Relaxed crystal structures

ScAl3N4 (Cm), relaxed in HSE06:
{"group": "Cm", "cell": {"a": 11.534, "b": 3.205, "c": 5.594, "beta": 119}, "sites": [["Sc", "2a", 0, 0, 0], ["Al", "2a", 0.2399, 0, 0.8985], ["Al", "2a", 0.4944, 0, 0.4876], ["Al", "2a", 0.7477, 0, 0.4148], ["N", "2a", 0.0512, 0, 0.695], ["N", "2a", 0.3001, 0, 0.2931], ["N", "2a", 0.5621, 0, 0.2466], ["N", "2a", 0.7944, 0, 0.7938]]}

InAlN2 (Pmc21), relaxed in HSE06:
{"group": "Pmc2_1", "cell": {"a": 3.291, "b": 5.756, "c": 5.357}, "sites": [["In", "2a", 0, 0.1763, 0], ["Al", "2b", 0.5, 0.3393, 0.4985], ["N", "2a", 0, 0.1884, 0.5943], ["N", "2b", 0.5, 0.3647, 0.1474]]}

Al3BN4 (Cm), relaxed in HSE06:
{"group": "Cm", "cell": {"a": 10.816, "b": 2.984, "c": 5.163, "beta": 117.67}, "sites": [["Al", "2a", 0, 0, 0], ["Al", "2a", 0.2389, 0, 0.5795], ["Al", "2a", 0.4833, 0, 0.4779], ["B", "2a", 0.7333, 0, 0.0504], ["N", "2a", 0.0492, 0, 0.3856], ["N", "2a", 0.286, 0, 0.2609], ["N", "2a", 0.5668, 0, 0.8903], ["N", "2a", 0.7997, 0, 0.829]]}

Al3BN4 (P1), no spin, relaxed in HSE06:
{"group": "P1", "cell": {"a": 5.547, "b": 3.112, "c": 5.211, "alpha": 93.51, "beta": 117.24, "gamma": 75.74}, "sites": [["Al", "1a", 0, 0, 0], ["Al", "1a", 0.4781, 0.7278, 0.5789], ["Al", "1a", 0.9695, 0.4668, 0.4737], ["B", "1a", 0.4514, 0.3733, 0.0247], ["N", "1a", 0.0974, 0.9051, 0.3819], ["N", "1a", 0.5885, 0.5536, 0.2959], ["N", "1a", 0.129, 0.4353, 0.8843], ["N", "1a", 0.5933, 0.2073, 0.8284]]}

GaAlN2 (P-4m2), relaxed in HSE06:
{"group": "P-4m2", "cell": {"a": 3.137, "c": 4.421}, "sites": [["Ga", "1a", 0, 0, 0], ["Al", "1c", 0.5, 0.5, 0.5], ["N", "2g", 0, 0.5, 0.2606]]}
